Relaxed point defects in TiCaCu2O4 (C2/c)

Each is one defect in a periodic cell, named by the atoms that it adds and removes. Nearby atoms may have rearranged, and its site needn't be the most stable one. Unless it was free, the lattice is the bulk crystal's, which may come from another functional.

O in place of one Ti atom (Ca10Cu20O41Ti9, charge -5, atomic moments summing to 0.9 μB), loosely relaxed in r2SCAN:
80
Lattice="-7.5658 -3.3035 5.2573 2.7373 -3.3035 10.5322 -5.9563 9.9104 -0.0059" pbc="T T T"
Cu -3.575 2.855 1.207
Ca -6.366 7.593 1.312
Cu -3.382 5.599 1.431
O -1.925 2.922 1.699
O -1.866 -0.854 2.246
O -5.962 4 3.206
O -5.866 1.242 3.343
O -5.958 7.493 3.57
Cu -4.199 4.156 3.662
Cu -10.126 7.299 3.741
Ti -7.146 2.423 3.905
Ca -7.274 5.718 3.939
Ti -1.227 -0.92 3.982
Cu -4.233 7.365 4.088
Cu -4.263 0.813 4.155
O -8.306 0.982 4.309
O -2.512 4.395 4.26
O -8.5 7.519 4.472
Ca -6.961 -1.065 4.559
O -2.484 0.59 4.654
O -8.522 3.928 4.657
O -12.501 5.75 5.597
O -5.439 0.307 5.672
O -6.673 2.808 5.807
O -0.884 -0.804 6.083
O -6.799 5.564 6.219
Cu -4.964 2.322 6.38
Ca -2.004 4.049 6.427
Cu -10.906 5.599 6.359
Ti -2.003 0.768 6.519
Ca -2.225 -2.504 6.644
Ca -7.73 0.882 6.613
Ti -7.988 4.11 6.561
Cu -5.046 5.774 6.65
Cu 0.827 -1.06 6.657
O -6.981 -1.226 6.984
O -3.231 2.162 6.959
O -9.265 5.455 7.069
O -3.274 5.865 7.103
Cu -5.225 -0.87 7.16
O -9.22 2.647 7.239
O -3.358 -0.646 7.385
O -7.497 3.916 8.487
O -1.508 0.613 8.561
Ca -8.568 -1.101 8.791
O -1.555 -2.217 8.858
O -7.554 1.108 8.927
O -7.441 -3.052 9.048
Cu -5.769 4.053 9.017
Cu -5.727 -2.584 9.113
Cu 0.223 -2.406 9.054
Ti -2.781 -0.819 9.223
Ti -8.862 2.445 9.181
Ca -2.768 2.446 9.181
Ti -2.884 5.739 9.168
Cu -5.816 0.925 9.348
Ca -8.66 5.721 9.273
O 1.898 -2.787 9.506
O -4.009 -2.277 9.551
O -4.077 4.273 9.577
O -4.102 0.685 9.881
O -10.053 3.978 9.864
O -8.349 2.671 11.108
O -2.544 -0.677 11.18
O -8.329 -1.178 11.327
O -2.483 -4.363 11.509
O -2.404 2.242 11.454
Cu -6.631 2.52 11.684
Ca -3.859 -2.515 11.833
Ti -3.662 0.873 11.828
Ti -9.692 4.1 11.869
Cu -6.686 -0.853 11.972
Cu -0.801 -4.313 12.165
O -4.909 2.268 12.173
O -4.972 -4.472 12.284
O -4.989 -0.597 12.539
O -9.12 3.908 13.729
O -9.131 0.968 13.859
Cu -7.332 -2.55 14.403
Cu -7.46 0.838 14.52

Ca in place of one O atom (Ca11Cu20O39Ti10, charge +2), loosely relaxed in r2SCAN:
80
Lattice="-7.5658 -3.3035 5.2573 2.7373 -3.3035 10.5322 -5.9563 9.9104 -0.0059" pbc="T T T"
O -5.083 5.53 1.082
Ti -0.438 0.781 1.319
Cu -3.46 2.34 1.26
Ca -6.47 7.413 1.274
O -1.723 2.149 1.724
Cu -3.392 5.812 1.682
O -1.737 -0.682 1.988
O -5.824 3.896 3.277
O -5.891 1.058 3.505
O -5.922 7.689 3.516
Cu -4.036 4.049 3.706
Cu -10.12 7.372 3.75
Ti -1.231 -0.877 3.935
Cu -4.141 0.872 3.906
Ti -7.087 2.477 3.961
Ca -7.059 5.742 3.959
O -8.38 1.089 4.279
O -8.418 7.63 4.273
O -2.481 0.638 4.614
O -8.39 3.968 4.663
Cu -4.753 2.435 5.676
O -12.722 5.896 5.836
O -0.817 -0.691 5.872
O -6.654 2.598 5.947
O -6.814 -1.104 6.207
O -6.766 5.534 6.276
Cu -11.018 5.605 6.45
Ca -2.177 -2.447 6.549
Cu 0.887 -0.94 6.49
Ca -8.139 0.79 6.526
Ca -2.076 4.137 6.549
Ti -2.112 0.811 6.57
Ti -7.995 4.136 6.554
Cu -5.085 5.847 6.84
Cu -5.185 -0.757 6.953
O -3.393 2.235 7.029
O -9.282 5.45 6.974
O -3.381 -0.589 7.292
O -9.158 2.662 7.333
O -3.318 5.957 7.262
Ca -5.376 2.493 8.327
O -7.528 -2.743 8.466
O -1.493 0.574 8.451
O -7.384 3.916 8.618
O -1.608 -2.179 8.797
Cu -5.84 -2.316 9.041
Ca -8.685 -0.924 9.236
Ti -2.839 -0.772 9.219
Cu -11.752 4.21 9.197
Ti -2.895 5.735 9.183
Ca -8.804 5.846 9.201
Cu 0.11 -2.462 9.287
Ti -8.881 2.679 9.294
Ca -2.333 2.451 9.357
Cu -5.912 4.944 9.422
O -9.843 1.059 9.474
O -4.089 4.229 9.474
O -4.112 -2.151 9.561
Cu -6.022 0.194 9.564
O 1.825 -2.699 9.87
O -4.021 0.826 9.857
O -10.068 4 9.852
O -2.41 -0.675 11.146
O -8.359 2.676 11.154
O -2.439 -4.35 11.464
O -8.415 -1.108 11.548
Cu -6.636 2.234 11.63
Ca -3.782 -2.448 11.818
Ti -3.661 0.837 11.802
Cu -0.698 -4.142 11.898
Cu -6.661 -0.739 11.947
Ti -9.577 4.158 11.936
O -4.94 -4.446 12.23
O -4.917 2.175 12.229
O -4.921 -0.589 12.563
O -9.129 3.955 13.778
O -9.078 1.185 14.051
Cu -7.298 -2.546 14.164
Ca -4.411 -4.16 14.499
Cu -7.341 1.024 14.566

Ca in place of one O atom (Ca11Cu20O39Ti10, charge +4), loosely relaxed in r2SCAN:
80
Lattice="-7.5658 -3.3035 5.2573 2.7373 -3.3035 10.5322 -5.9563 9.9104 -0.0059" pbc="T T T"
Ti -0.583 0.838 1.007
Cu -3.477 2.377 1.171
Ca -6.46 7.459 1.297
Cu -3.512 5.759 1.482
O -1.744 2.186 1.664
O -1.485 -0.486 2.184
O -5.942 3.914 3.177
O -5.839 1.159 3.542
O -5.739 7.843 3.64
Cu -4.248 4.242 3.733
Cu -10.102 7.211 3.693
Cu -4.098 0.899 3.921
Ti -7.164 2.45 3.936
Ca -1.328 2.518 3.902
Ca -7.054 5.695 3.992
Ti -1.337 -0.996 4.101
O -2.547 4.443 4.271
O -8.422 7.524 4.307
Cu -4.335 6.738 4.532
O -2.423 0.592 4.588
O -8.447 3.964 4.606
O -12.723 5.963 5.81
O -0.821 -0.761 5.934
O -6.78 2.633 5.865
Cu -10.874 5.632 5.879
O -6.813 -1.177 6.328
O -6.861 5.529 6.302
Ca -8.119 0.847 6.506
Cu -5.09 2.39 6.53
Ti -8.116 4.106 6.543
Ca -2.111 4.136 6.509
Ca -2.281 -2.527 6.613
Cu 0.879 -0.968 6.629
Ti -2.073 0.818 6.574
Cu -5.112 5.788 6.753
O -3.325 2.166 6.916
Cu -5.156 -0.822 6.958
O -9.427 5.462 7.078
O -9.346 2.674 7.241
O -3.346 5.974 7.22
O -3.377 -0.616 7.305
O -7.484 3.838 8.432
O -1.538 0.624 8.478
Ca -11.238 5.798 8.613
O -1.518 -2.146 8.728
O -7.636 1.1 8.768
Cu -5.706 3.95 8.866
Cu 0.254 -2.156 9.04
Ti -2.796 5.723 9.134
Ti -2.741 -0.819 9.181
Cu -5.885 1.106 9.217
Ca -2.784 2.441 9.208
Ti -8.821 2.524 9.176
Ca -8.187 5.731 9.41
O -4.012 -2.405 9.503
O -4.076 4.375 9.527
O 1.887 -2.547 9.723
Cu -5.424 -1.151 9.696
O -10.033 4.153 9.834
O -4.202 0.67 9.853
O -2.434 -0.638 11.079
O -8.387 2.662 11.09
O -8.38 -1.119 11.398
O -2.482 2.225 11.482
O -2.29 -4.39 11.671
Ca -3.65 -2.469 11.829
Ti -3.756 0.85 11.821
Cu -6.704 2.423 11.768
Ti -9.613 4.157 11.821
Cu -6.653 -0.913 11.883
O -4.9 -4.398 12.232
Cu -0.608 -3.978 12.32
O -4.972 2.225 12.263
O -4.953 -0.662 12.489
O -9.111 3.864 13.728
O -9.124 1.059 13.994
Cu -7.326 -2.584 14.18
Ca -4.17 -4.124 14.486
Cu -7.383 0.923 14.47
O -5.63 -2.288 14.746

Ca in place of one O atom (Ca11Cu20O39Ti10, charge +3, atomic moments summing to 0.6 μB), loosely relaxed in r2SCAN:
80
Lattice="-7.5658 -3.3035 5.2573 2.7373 -3.3035 10.5322 -5.9563 9.9104 -0.0059" pbc="T T T"
O -5.099 5.55 1.088
Ti -0.494 0.793 1.305
Cu -3.526 2.31 1.315
Ca -6.479 7.432 1.27
Cu -3.427 5.859 1.708
O -1.778 2.136 1.755
O -1.757 -0.667 1.971
O -5.814 3.902 3.244
O -5.875 1.102 3.472
O -5.931 7.71 3.505
Cu -4.003 4 3.672
Cu -10.076 7.297 3.656
Ti -1.242 -0.87 3.934
Cu -4.123 0.994 3.9
Ti -7.094 2.481 3.937
Ca -7.005 5.752 3.986
O -8.41 7.628 4.255
O -2.471 0.689 4.607
O -8.389 3.996 4.647
Cu -4.84 2.388 5.84
O -12.719 5.919 5.84
O -0.839 -0.685 5.867
O -6.723 2.559 5.897
O -6.867 -1.035 6.277
O -6.772 5.528 6.308
Ca -8.312 0.802 6.425
Ca -2.212 -2.453 6.531
Cu 0.859 -0.912 6.529
Ti -2.152 0.821 6.549
Ti -8.003 4.128 6.539
Ca -2.123 4.145 6.533
Cu -11.04 5.618 6.522
Cu -5.199 -0.746 6.947
Cu -5.099 5.851 6.893
O -9.287 5.439 6.989
O -3.408 2.231 7.073
O -3.397 -0.583 7.287
O -9.188 2.682 7.331
O -3.325 5.97 7.269
O -7.525 -2.774 8.438
O -1.495 0.561 8.435
Ca -5.319 2.375 8.539
O -7.385 3.842 8.639
O -1.573 -2.172 8.774
Cu -5.789 -2.531 8.934
Cu -11.75 4.315 9.147
Cu 0.156 -2.448 9.246
Ca -8.59 -0.934 9.243
Ti -2.762 -0.775 9.204
Ti -2.879 5.744 9.19
Ca -8.74 5.849 9.207
Ti -8.956 2.729 9.288
O -9.797 1.038 9.442
Ca -2.252 2.462 9.371
Cu -5.905 4.915 9.354
O -4.104 -2.162 9.517
O -4.074 4.234 9.477
Cu -5.628 -0.234 9.653
O -4.015 0.874 9.842
O 1.858 -2.658 9.866
O -10.1 4.051 9.857
O -2.444 -0.668 11.128
O -8.37 2.678 11.128
O -2.465 -4.339 11.471
O -8.434 -1.088 11.55
Ca -3.826 -2.449 11.799
Ti -3.669 0.862 11.834
Cu -6.696 2.417 11.843
Cu -0.715 -4.18 11.887
Ti -9.612 4.176 11.945
Cu -6.685 -0.777 11.979
O -4.936 2.193 12.247
O -4.964 -4.438 12.266
O -4.942 -0.567 12.536
O -9.113 3.948 13.766
O -9.065 1.205 14.028
Cu -7.279 -2.587 14.063
Ca -4.304 -4.144 14.533
Cu -7.311 1.087 14.498
O -5.637 -2.231 14.725

Ca in place of one Cu atom (Ca11Cu19O40Ti10, charge +1), loosely relaxed in r2SCAN:
80
Lattice="-7.5658 -3.3035 5.2573 2.7373 -3.3035 10.5322 -5.9563 9.9104 -0.0059" pbc="T T T"
Cu -3.283 2.578 0.956
Ca -6.253 7.44 1.291
Cu -3.327 5.674 1.365
O -1.612 2.247 1.563
O -1.659 -0.713 1.951
O -5.907 3.987 3.228
O -5.942 7.72 3.578
O -5.911 1.067 3.664
Ti -1.317 -0.843 3.846
Ca -1.518 2.473 3.837
Cu -10.205 7.512 3.846
Ti -7.166 2.478 3.946
Cu -4.239 4.303 3.864
Ca -7.228 5.763 3.904
Cu -4.267 7.371 4.165
Cu -4.246 0.72 4.274
O -8.464 7.682 4.307
O -8.415 1.12 4.36
O -2.515 4.468 4.351
O -8.434 3.931 4.626
O -2.472 0.564 4.681
O -12.645 5.986 5.834
O -0.625 -0.652 5.859
O -6.633 2.701 5.87
O -6.654 -1.119 6.15
O -6.709 5.524 6.166
Cu -4.875 2.465 6.337
Cu -10.896 5.76 6.294
Cu -4.911 -0.851 6.55
Ti -7.905 -2.458 6.574
Ca -1.991 -2.456 6.555
Ca -7.814 0.85 6.597
Ti -1.887 0.815 6.607
Ti -7.939 4.131 6.566
Cu -4.984 5.797 6.637
Cu 0.91 -1.35 6.689
O -3.145 2.226 6.859
O -9.21 5.514 6.896
O -9.192 2.623 7.239
O -3.261 5.945 7.226
O -3.244 -0.638 7.257
O -7.614 -2.589 8.487
O -1.521 0.691 8.488
O -7.523 3.97 8.505
O -1.616 -2.213 8.829
O -7.592 1.026 8.878
Cu -5.822 4.194 9.127
Ti -2.937 -0.867 9.196
Ti -8.785 2.485 9.184
Ca -2.88 2.453 9.156
Ca -8.845 5.771 9.17
Ti -2.854 5.79 9.18
Cu 0.135 -2.428 9.267
Cu -5.862 0.9 9.393
O -4.083 4.401 9.574
O -4.115 -2.206 9.69
O 1.845 -2.677 9.872
O -4.127 0.64 9.881
O -10.073 3.951 9.886
Ca -6.288 -2.466 10.248
O -2.317 -0.588 11.081
O -8.286 2.686 11.108
O -8.153 -1.132 11.319
O -2.338 -4.443 11.408
O -2.329 2.193 11.416
Cu -6.548 2.448 11.608
Ti -3.575 0.832 11.828
Ca -9.457 0.852 11.823
Ti -9.58 4.138 11.805
Cu -0.608 -4.318 11.886
Ca -3.31 -2.447 11.939
O -4.844 -4.309 12.144
O -4.839 2.218 12.158
Cu -6.656 -0.59 12.282
O -4.824 -0.708 12.532
O -9.158 3.977 13.744
O -9.146 1.081 14.094
Ca -4.517 -4.144 14.44
Cu -7.405 -2.366 14.398
Cu -7.428 0.799 14.592

Ca in place of one Ti atom (Ca11Cu20O40Ti9, charge -2), loosely relaxed in r2SCAN:
80
Lattice="-7.5658 -3.3035 5.2573 2.7373 -3.3035 10.5322 -5.9563 9.9104 -0.0059" pbc="T T T"
Ca -0.407 0.815 1.31
Cu -3.439 2.647 1.269
Ca -6.36 7.452 1.307
Cu -3.398 5.747 1.465
O -1.77 2.508 1.828
O -1.775 -0.835 2.183
O -5.912 3.988 3.243
O -5.872 1.139 3.527
O -5.925 7.635 3.583
Cu -4.185 4.201 3.785
Cu -10.112 7.393 3.79
Ti -7.128 2.489 3.942
Ca -7.215 5.766 3.948
Ti -1.199 -0.844 3.988
Ca -1.244 2.456 3.966
Cu -4.212 7.426 4.095
Cu -4.198 0.867 4.152
O -8.374 1.109 4.26
O -2.477 4.424 4.327
O -8.441 7.628 4.432
O -8.44 3.944 4.645
O -2.489 0.62 4.716
O -12.559 5.772 5.703
O -6.67 2.69 5.865
O -0.786 -0.706 6.008
O -6.603 -0.798 6.06
O -6.728 5.534 6.203
Cu -10.883 5.578 6.321
Cu 0.949 -0.926 6.508
Cu -4.965 2.397 6.455
Ca -2.077 -2.475 6.62
Ti -1.97 0.798 6.607
Ca -7.97 0.878 6.557
Ti -7.953 4.131 6.572
Cu -4.989 5.752 6.648
Cu -4.959 -0.645 6.68
O -3.237 2.206 6.96
O -9.212 5.495 6.985
O -3.245 5.916 7.15
O -3.267 -0.627 7.335
O -9.24 2.688 7.265
O -7.495 3.954 8.494
O -1.531 0.644 8.568
O -7.543 -2.727 8.83
O -1.565 -2.204 8.868
O -7.538 1.107 8.854
Cu -5.767 4.12 9.025
Cu 0.209 -2.41 9.128
Ti -2.812 -0.82 9.228
Ti -8.797 2.478 9.19
Ca -2.792 2.462 9.206
Ca -8.741 5.759 9.226
Ti -2.826 5.767 9.173
Cu -5.82 -2.443 9.268
Cu -5.807 0.903 9.321
O 1.929 -2.704 9.577
O -4.057 -2.218 9.593
O -4.065 4.346 9.563
O -4.096 0.669 9.9
O -10.035 3.967 9.859
O -8.299 2.668 11.106
O -2.401 -0.63 11.162
O -2.398 -4.392 11.461
O -8.3 -1.119 11.488
O -2.377 2.219 11.471
Cu -6.583 2.489 11.684
Ca -3.619 -2.463 11.835
Ca -9.536 0.819 11.801
Ti -3.633 0.837 11.831
Ti -9.611 4.095 11.813
Cu -6.584 -0.882 11.98
Cu -0.718 -4.322 12.1
O -4.87 -4.398 12.188
O -4.878 2.225 12.208
O -4.871 -0.637 12.53
O -9.078 3.91 13.699
O -9.111 1.019 13.98
Cu -7.36 -2.44 14.322
Ca -4.345 -4.142 14.449
Cu -7.411 0.839 14.564

Cu in place of one O atom (Ca10Cu21O39Ti10, charge +1), loosely relaxed in r2SCAN:
80
Lattice="-7.5658 -3.3035 5.2573 2.7373 -3.3035 10.5322 -5.9563 9.9104 -0.0059" pbc="T T T"
Cu -3.382 2.315 1.315
Ca -6.431 7.453 1.285
Cu -3.431 5.827 1.519
O -1.633 2.188 1.753
O -1.684 -0.624 2.003
O -5.868 3.958 3.252
O -5.878 1.102 3.531
O -5.974 7.677 3.524
Cu -4.084 4.124 3.658
Cu -10.132 7.515 3.795
Ti -1.233 -0.823 3.928
Ti -7.089 2.483 3.926
Ca -7.197 5.76 3.889
Cu -4.131 0.931 3.973
Cu -4.257 7.543 4.007
O -2.347 4.334 4.234
O -8.383 1.105 4.266
O -8.426 7.702 4.311
O -2.441 0.692 4.615
O -8.437 3.965 4.636
O -0.758 -0.652 5.863
O -6.73 2.628 5.883
O -12.649 5.938 5.875
O -6.731 -1.059 6.206
O -6.72 5.523 6.187
Cu 0.952 -0.907 6.442
Ca -8.101 0.829 6.508
Ti -7.974 4.159 6.503
Cu -10.945 5.676 6.462
Ti -7.926 -2.479 6.575
Ca -2.052 -2.44 6.563
Ti -2.042 0.823 6.574
Cu -5.058 2.317 6.561
Ca -2.038 4.141 6.56
Cu -5.032 5.817 6.783
Cu -5.066 -0.727 6.88
O -3.289 2.212 6.955
O -9.216 5.51 6.97
O -3.274 -0.615 7.292
O -9.241 2.677 7.273
O -3.277 5.973 7.272
O -7.456 -2.711 8.492
O -1.522 0.665 8.511
O -7.493 3.93 8.528
Cu -6.613 2.117 8.723
O -1.504 -2.204 8.809
Cu -5.744 -2.389 9.026
Cu -5.793 4.413 9.081
Ca -8.614 -0.886 9.237
Ti -2.718 -0.794 9.244
Ca -2.83 2.463 9.21
Ti -9.086 2.666 9.218
Ca -8.7 5.825 9.208
Cu 0.198 -2.492 9.325
Cu -5.767 0.16 9.35
O -4.027 -2.194 9.549
O -4.059 4.425 9.569
O 1.914 -2.643 9.913
O -3.974 0.607 9.926
O -10.121 4.085 9.863
O -8.399 2.687 11.059
O -2.314 -0.714 11.189
Cu -6.61 2.27 11.387
O -2.387 -4.369 11.475
O -8.343 -1.083 11.503
O -2.386 2.247 11.487
Ca -3.698 -2.454 11.814
Ti -3.622 0.832 11.81
Cu -6.603 -0.796 11.92
Ti -9.556 4.162 11.908
Cu -0.672 -4.068 11.97
O -4.927 2.173 12.131
O -4.895 -4.417 12.23
O -4.889 -0.625 12.539
O -9.102 3.98 13.769
O -9.132 1.099 14.073
Cu -7.354 -2.415 14.263
Ca -4.396 -4.125 14.488
Ti -10.373 2.481 14.467
Cu -7.431 0.839 14.62

Cu in place of one O atom (Ca10Cu21O39Ti10, charge +3), loosely relaxed in r2SCAN:
80
Lattice="-7.5658 -3.3035 5.2573 2.7373 -3.3035 10.5322 -5.9563 9.9104 -0.0059" pbc="T T T"
Ca -6.569 7.474 1.232
Ti -0.508 0.827 1.278
Cu -3.524 2.347 1.322
Cu -3.491 5.899 1.567
O -1.772 2.171 1.755
O -1.743 -0.589 2.001
O -5.806 3.957 3.225
O -5.84 1.165 3.503
Cu -3.968 4.07 3.548
O -5.933 7.711 3.458
Cu -10.058 7.389 3.619
Ti -1.191 -0.842 3.948
Cu -4.081 1.016 3.882
Ti -7.089 2.486 3.945
Ca -7.038 5.777 3.975
O -8.395 7.67 4.237
O -2.435 0.721 4.606
O -8.396 4.001 4.624
O -0.817 -0.683 5.887
O -6.786 2.576 5.911
O -12.712 5.94 5.853
O -6.797 5.549 6.297
O -6.852 -0.973 6.364
Ca -8.333 0.848 6.429
Ca -2.25 -2.441 6.508
Ti -2.104 0.848 6.53
Ti -8.043 4.152 6.515
Ca -2.121 4.179 6.484
Cu 0.858 -0.919 6.606
Cu -5.112 2.32 6.613
Cu -11.064 5.617 6.591
Cu -5.102 5.862 6.857
Cu -5.184 -0.644 7.009
O -3.327 2.227 6.979
O -9.3 5.479 7.03
O -3.318 6.009 7.241
O -3.364 -0.562 7.314
O -9.288 2.722 7.26
O -7.483 -2.756 8.45
O -1.503 0.646 8.477
O -7.503 3.83 8.542
O -1.497 -2.129 8.728
Cu -5.709 -2.726 8.858
Cu -5.747 4.113 8.937
Cu 0.27 -2.29 9.144
Cu -5.622 1.718 9.097
Cu -11.747 4.38 9.089
Ca -8.571 -0.927 9.216
Ti -2.666 -0.756 9.172
Ca -2.602 2.519 9.226
Ti -9.035 2.777 9.213
Ca -8.552 5.85 9.243
O -9.77 1.042 9.371
O -4.055 -2.22 9.513
O -4.041 4.391 9.473
Cu -5.427 -0.61 9.796
O -10.111 4.14 9.845
O 1.926 -2.571 9.871
O -4.105 0.795 9.858
O -8.372 2.689 11.022
O -2.437 -0.629 11.115
O -2.449 -4.331 11.514
O -8.382 -1.058 11.498
O -2.431 2.302 11.509
Cu -6.659 2.395 11.599
Ca -3.772 -2.442 11.814
Ti -3.632 0.887 11.876
Ti -9.651 4.201 11.913
Cu -6.666 -0.802 12.011
Cu -0.759 -4.048 12.086
O -4.961 2.182 12.223
O -4.948 -4.394 12.311
O -4.929 -0.584 12.543
O -9.087 3.961 13.737
O -9.071 1.182 14
Cu -7.292 -2.516 14.118
Ti -10.361 2.492 14.45
Cu -7.344 0.982 14.507
Ca -4.207 -4.104 14.579
O -5.616 -2.225 14.729

Cu in place of one O atom (Ca10Cu21O39Ti10, charge -1), loosely relaxed in r2SCAN:
80
Lattice="-7.5658 -3.3035 5.2573 2.7373 -3.3035 10.5322 -5.9563 9.9104 -0.0059" pbc="T T T"
Cu -3.392 2.256 1.307
Ca -6.448 7.436 1.295
Cu -3.524 5.872 1.634
O -1.642 2.166 1.765
O -1.67 -0.639 2.032
O -5.894 3.944 3.223
O -5.851 1.121 3.525
O -5.897 7.725 3.582
Cu -4.148 4.457 3.713
Cu -4.198 6.954 3.785
Cu -10.107 7.474 3.783
Cu -4.097 0.9 3.921
Ti -7.089 2.484 3.928
Ca -7.138 5.765 3.907
Ti -1.152 -0.858 3.968
O -8.364 1.071 4.265
O -2.331 4.209 4.252
O -8.4 7.68 4.315
O -2.427 0.689 4.625
O -8.422 3.978 4.623
O -0.776 -0.675 5.912
O -6.737 2.619 5.876
O -12.658 5.905 5.891
O -6.737 -1.087 6.22
O -6.744 5.528 6.19
Ca -8.095 0.807 6.508
Ti -7.986 4.135 6.527
Cu -10.965 5.593 6.494
Ti -7.947 -2.503 6.582
Ca -2.102 -2.464 6.578
Cu 0.894 -0.883 6.621
Ti -2.089 0.818 6.566
Ca -2.061 4.137 6.551
Cu -5.141 2.254 6.725
Cu -5.024 5.774 6.711
Cu -5.078 -0.743 6.894
O -3.328 2.194 6.977
O -9.235 5.482 7.016
O -9.239 2.631 7.197
O -3.289 -0.63 7.295
O -3.301 5.968 7.286
O -7.43 -2.72 8.494
O -1.525 0.65 8.516
O -7.502 3.926 8.498
O -1.477 -2.194 8.798
Cu -6.809 2.067 8.844
Cu -5.715 -2.382 9.01
Cu -5.761 4.288 9.003
Ti -9.383 2.64 9.131
Cu -5.735 0.166 9.242
Ca -2.83 2.45 9.212
Cu 0.247 -2.403 9.282
Ca -8.566 -0.897 9.253
Ti -2.714 -0.803 9.261
Ca -8.602 5.793 9.273
O -3.993 -2.233 9.54
O -4.053 4.418 9.568
O 1.936 -2.638 9.915
O -3.979 0.585 9.909
O -10.13 4.261 9.975
O -8.483 2.686 11.055
O -2.33 -0.737 11.202
O -2.438 2.22 11.441
O -8.375 -1.094 11.523
Cu -6.693 2.339 11.458
O -2.391 -4.325 11.557
Ca -3.751 -2.469 11.816
Ti -3.66 0.824 11.821
Ti -9.619 4.16 11.835
Cu -6.641 -0.839 11.963
Cu -0.705 -4.028 12.138
O -4.98 2.178 12.153
O -4.932 -4.394 12.33
O -4.925 -0.645 12.535
O -9.09 3.931 13.79
O -9.123 1.075 14.067
Cu -7.324 -2.48 14.209
Ca -4.302 -4.137 14.51
Ti -10.335 2.486 14.468
Cu -7.41 0.887 14.609

Cu in place of one O atom (Ca10Cu21O39Ti10, charge -3), loosely relaxed in r2SCAN:
80
Lattice="-7.5658 -3.3035 5.2573 2.7373 -3.3035 10.5322 -5.9563 9.9104 -0.0059" pbc="T T T"
Cu -3.376 2.257 1.338
Ca -6.434 7.423 1.286
Cu -3.52 5.863 1.612
O -1.618 2.175 1.781
O -1.689 -0.662 2
O -5.893 3.966 3.242
O -5.851 1.114 3.528
O -5.919 7.681 3.552
Cu -4.143 4.455 3.701
Cu -10.108 7.472 3.749
Cu -4.215 6.941 3.777
Cu -4.092 0.898 3.911
Ti -7.097 2.489 3.946
Ca -7.202 5.764 3.879
Ti -1.134 -0.841 3.952
O -2.329 4.197 4.245
O -8.356 1.055 4.305
O -8.414 7.686 4.3
O -2.417 0.677 4.602
O -8.456 3.974 4.615
O -0.751 -0.668 5.885
O -6.7 2.666 5.883
O -12.65 5.89 5.881
O -6.726 5.562 6.132
O -6.709 -1.105 6.242
Cu -10.935 5.582 6.421
Ca -8.029 0.813 6.546
Ti -7.915 4.128 6.51
Ca -2.075 4.114 6.55
Ti -7.934 -2.527 6.615
Ca -2.094 -2.441 6.558
Cu 0.931 -0.792 6.57
Ti -2.069 0.86 6.581
Cu -5.016 5.793 6.682
O -3.36 2.183 6.931
Cu -5.089 -0.695 6.979
O -9.218 5.505 6.968
Cu -5.269 1.979 7.158
O -9.237 2.619 7.198
O -3.282 -0.641 7.327
O -3.301 5.967 7.268
O -7.421 -2.775 8.484
O -1.51 0.669 8.526
O -7.517 4.014 8.471
O -1.438 -2.215 8.767
Cu -6.858 2.169 8.927
Cu -5.748 4.322 8.949
Ti -9.402 2.633 9.113
Ca -2.898 2.417 9.193
Ca -8.641 5.81 9.233
Cu 0.274 -2.422 9.265
Cu -5.82 -2.178 9.334
Ca -8.55 -0.92 9.269
Ti -2.723 -0.834 9.26
Cu -5.794 0.254 9.266
O -3.939 -2.249 9.545
O -4.058 4.424 9.579
O 1.956 -2.64 9.908
O -3.977 0.546 9.931
O -10.146 4.256 9.973
O -8.483 2.679 11.056
O -2.315 -0.744 11.238
Cu -6.473 -0.885 11.437
O -2.44 2.211 11.429
O -2.407 -4.325 11.524
Cu -6.699 2.325 11.474
O -8.377 -1.087 11.567
Ca -3.763 -2.457 11.822
Ti -3.67 0.784 11.828
Ti -9.623 4.165 11.826
Cu -0.716 -4.065 12.099
O -4.979 2.182 12.14
O -4.924 -4.387 12.347
O -4.928 -0.623 12.567
O -9.093 3.931 13.776
O -9.155 1.05 14.055
Cu -7.32 -2.497 14.25
Ca -4.288 -4.139 14.532
Ti -10.354 2.485 14.467
Cu -7.449 0.895 14.632
